Relaxed structures: Fm-3m Co2MnSi(110) on Pm-3m LaCd(110)

1 cell of Co2MnSi(110) on 1 of LaCd(110), with [1-10] along [001]; the film is strained by −0.9% and −0.9% in the plane and +1.0% along its normal. The learned potential PET-MAD placed the film on the substrate, for up to three pairs of terminations. DFT then relaxed up to 6 Å on each side of the interface, with the rest of the substrate held and the rest of the film rigid, and the same atoms of each slab alone.

The interface (5 Cd, 12 Co, 5 La, 6 Mn and 6 Si atoms), relaxed in r2SCAN+rVV10:
34
Lattice="3.9053 0 0 0 5.5229 0 0 0 38.4" pbc="T T F"
La 3.904 5.519 7.54
Cd 1.955 2.761 7.708
Cd 1.955 0.003 10.191
La 3.903 2.76 10.383
La 0 0 13.062
Cd 1.953 2.761 13.062
Cd 1.953 5.519 15.741
La 3.905 2.758 15.828
La 0.003 5.513 18.638
Cd 1.951 2.752 18.687
Co 1.933 1.411 21.063
Co 1.933 4.09 21.064
Si 3.886 2.751 21.155
Mn 3.884 5.512 21.232
Co 3.885 1.369 23.129
Mn 1.933 2.751 23.101
Co 3.885 4.132 23.129
Si 1.933 5.512 23.081
Co 1.933 1.372 25.089
Si 3.885 2.751 25.103
Co 1.933 4.129 25.089
Mn 3.885 5.512 25.103
Co 3.885 1.37 27.074
Mn 1.933 2.751 27.074
Co 3.885 4.131 27.074
Si 1.933 5.512 27.074
Co 1.933 1.37 29.064
Si 3.885 2.751 29.064
Co 1.933 4.131 29.064
Mn 3.885 5.512 29.064
Co 3.885 1.37 31.053
Mn 1.933 2.751 31.053
Co 3.885 4.131 31.053
Si 1.933 5.512 31.053

The strained slab of Fm-3m Co2MnSi(110) alone (12 Co, 6 Mn and 6 Si atoms), relaxed in r2SCAN+rVV10:
24
Lattice="3.9053 0 0 0 5.5229 0 0 0 23.04" pbc="T T F"
Mn 3.873 5.508 6.494
Co 1.92 1.44 6.593
Co 1.92 4.052 6.593
Si 3.873 2.746 6.662
Si 1.92 5.508 8.515
Co 3.873 1.345 8.566
Mn 1.92 2.746 8.574
Co 3.873 4.147 8.566
Co 1.92 1.365 10.537
Si 3.873 2.746 10.531
Co 1.92 4.127 10.537
Mn 3.873 5.508 10.543
Co 3.873 1.365 12.515
Mn 1.92 2.746 12.515
Co 3.873 4.127 12.515
Si 1.92 5.508 12.515
Co 1.92 1.365 14.505
Si 3.873 2.746 14.505
Co 1.92 4.127 14.505
Mn 3.873 5.508 14.505
Co 3.873 1.365 16.495
Mn 1.92 2.746 16.495
Co 3.873 4.127 16.495
Si 1.92 5.508 16.495
